Relaxed surfaces of SrNaPd4 (Cmmm)

Miller indices refer to the conventional cell with roughly a = 5.2 Å, b = 9.6 Å, c = 4.5 Å. A slab's termination, or an adsorbate's site, needn't be the most stable one. Unless it was free, the lattice is the bulk crystal's, which may come from another functional.

A (010) slab (6 Na, 24 Pd and 6 Sr atoms), relaxed in LDA with the first 16 atoms held:
36
Lattice="4.5068 0 0 0 10.4661 0 0 0 30.0256" pbc="T T F"
Na 2.253 0 12.575
Sr 0 2.617 12.575
Na 2.253 5.233 12.575
Sr 0 7.85 12.575
Pd 0 0 14.609
Pd 0 5.233 14.609
Pd 2.253 1.308 15.013
Pd 2.253 3.925 15.013
Pd 2.253 6.541 15.013
Pd 2.253 9.158 15.013
Pd 0 2.617 15.417
Pd 0 7.85 15.417
Sr 0 0 17.45
Na 2.253 2.617 17.45
Sr 0 5.233 17.45
Na 2.253 7.85 17.45
Na 2.253 5.241 7.995
Sr 0 0.006 8.128
Pd 0 2.623 9.724
Pd 0 7.849 9.722
Pd 2.253 1.3 10.045
Pd 2.253 9.172 10.04
Pd 0 5.236 10.222
Pd 2.253 3.862 10.282
Pd 2.253 6.611 10.286
Pd 0 0.002 10.775
Pd 0 2.618 19.251
Pd 2.253 6.477 19.743
Pd 2.253 9.226 19.741
Pd 0 7.851 19.804
Pd 2.253 1.321 19.983
Pd 2.253 3.915 19.983
Pd 0 5.239 20.303
Pd 0 10.464 20.303
Sr 0 2.618 21.898
Na 2.253 7.853 22.031

A (010) slab (3 Na, 12 Pd and 3 Sr atoms), relaxed in LDA with the first 6 atoms held:
18
Lattice="4.5068 0 0 0 5.2331 0 0 0 27.9917" pbc="T T F"
Pd 0 2.617 12.575
Pd 2.253 1.308 12.979
Pd 2.253 3.925 12.979
Pd 0 0 13.383
Na 2.253 0 15.417
Sr 0 2.617 15.417
Pd 0 0 7.709
Pd 2.253 1.29 8.181
Pd 0 2.617 8.245
Pd 2.253 3.943 8.181
Sr 0 0 10.477
Na 2.253 2.617 10.531
Pd 0 0 17.176
Pd 2.253 1.305 17.933
Pd 2.253 3.928 17.933
Pd 0 2.617 18.378
Sr 0 0 19.863
Na 2.253 2.617 20.447

A (001) slab (4 Na, 16 Pd and 4 Sr atoms), relaxed in LDA with the first 12 atoms held:
24
Lattice="5.2331 0 0 2.6165 4.8752 0 0 0 31.1737" pbc="T T F"
Sr 0 0 12.207
Pd 2.617 2.034 12.207
Pd 5.233 2.841 12.207
Na 2.617 0 14.46
Pd 1.308 2.438 14.46
Pd 3.925 2.438 14.46
Sr 0 0 16.714
Pd 2.617 2.034 16.714
Pd 5.233 2.841 16.714
Na 2.617 0 18.967
Pd 1.308 2.438 18.967
Pd 3.925 2.438 18.967
Sr 0 0 7.698
Pd 2.617 2.025 7.732
Pd 5.233 2.851 7.732
Na 2.617 0 9.963
Pd 1.308 2.438 9.967
Pd 3.925 2.438 9.967
Pd 2.617 2.036 21.181
Pd 5.233 2.839 21.181
Sr 0 0 21.574
Pd 1.308 2.438 23.395
Pd 3.925 2.438 23.395
Na 2.617 0 24.224

A (130) slab (10 Na, 40 Pd and 10 Sr atoms), relaxed in LDA:
60
Lattice="9.0135 0 0 0 9.2403 0 0 0 29.2048" pbc="T T F"
Na 2.253 0.146 7.007
Pd 2.253 6.661 8.159
Pd 0.034 7.813 8.927
Pd 4.473 7.813 8.927
Sr 0.251 4.488 9.137
Sr 4.256 4.488 9.137
Pd 6.76 9.089 9.222
Pd 0.01 1.204 9.425
Pd 4.497 1.204 9.425
Pd 2.253 9.054 9.557
Pd 6.76 2.215 10.265
Pd 2.253 2.266 10.288
Na 6.76 6.597 10.277
Na 2.253 6.721 10.79
Pd 4.518 2.979 11.459
Pd 9.003 2.979 11.459
Pd 6.76 4.331 11.769
Sr 4.679 8.859 11.803
Sr 8.841 8.859 11.803
Pd 2.253 4.254 11.935
Pd 0.002 5.602 12.213
Pd 4.505 5.602 12.213
Na 2.253 1.744 13.119
Na 6.76 1.928 13.078
Pd 6.76 6.512 13.197
Pd 2.253 6.381 13.422
Pd 4.516 7.394 14.277
Pd 9.004 7.394 14.277
Pd 6.76 8.766 14.522
Sr 0 4.096 14.602
Sr 4.507 4.096 14.602
Pd 2.253 8.666 14.683
Pd 0.01 0.798 14.928
Pd 4.497 0.798 14.928
Pd 6.76 1.811 15.782
Pd 2.253 1.68 16.008
Na 2.253 6.264 16.127
Na 6.76 6.448 16.086
Pd 4.509 2.59 16.991
Pd 9.012 2.59 16.991
Pd 6.76 3.938 17.27
Pd 2.253 3.861 17.436
Sr 0.173 8.573 17.402
Sr 4.334 8.573 17.402
Pd 0.011 5.213 17.746
Pd 4.496 5.213 17.746
Na 6.76 1.471 18.415
Na 2.253 1.595 18.928
Pd 6.76 5.926 18.916
Pd 2.253 5.977 18.94
Pd 6.76 8.378 19.648
Pd 4.517 6.988 19.78
Pd 9.003 6.988 19.78
Pd 2.253 8.343 19.983
Sr 4.758 3.704 20.068
Sr 8.762 3.704 20.068
Pd 4.541 0.379 20.278
Pd 8.98 0.379 20.278
Pd 6.76 1.531 21.046
Na 6.76 8.046 22.198

A (221) slab (6 Na, 24 Pd and 6 Sr atoms), relaxed in LDA with the first 12 atoms held:
36
Lattice="5.533 0 0 2.4747 10.1244 0 0 0 26.8587" pbc="T T F"
Sr 5.533 8.025 11.805
Pd 6.088 2.524 12.661
Pd 1.529 4.968 12.831
Na 4.296 4.968 12.831
Pd 2.766 10.031 12.831
Pd 2.504 7.413 13.001
Sr 3.058 1.912 13.857
Pd 6.088 6.536 14.714
Pd 5.825 3.918 14.884
Na 4.296 8.981 14.884
Pd 7.062 8.981 14.884
Pd 5.562 1.3 15.054
Sr 0.195 0.359 8.13
Na 6.966 7.104 8.263
Pd 3.046 4.612 8.646
Pd 2.958 1.99 8.767
Pd 4.201 7.031 8.905
Pd 5.248 9.442 9.075
Sr 5.604 4.197 9.795
Pd 2.942 8.669 10.564
Pd 1.539 0.963 10.767
Pd 2.716 6.047 10.781
Na 4.284 1.055 10.938
Pd 2.525 3.387 10.978
Sr 2.939 5.838 16.042
Pd 3.538 0.442 16.688
Pd 4.363 2.912 16.742
Pd 5.893 7.906 16.921
Pd 5.504 5.345 17.021
Na 1.46 2.973 17.652
Sr 2.901 9.713 18.008
Pd 4.286 6.974 18.735
Pd 3.88 4.381 18.809
Pd 3.579 1.755 18.918
Pd 5.546 9.315 19.034
Na 6.971 6.241 19.443
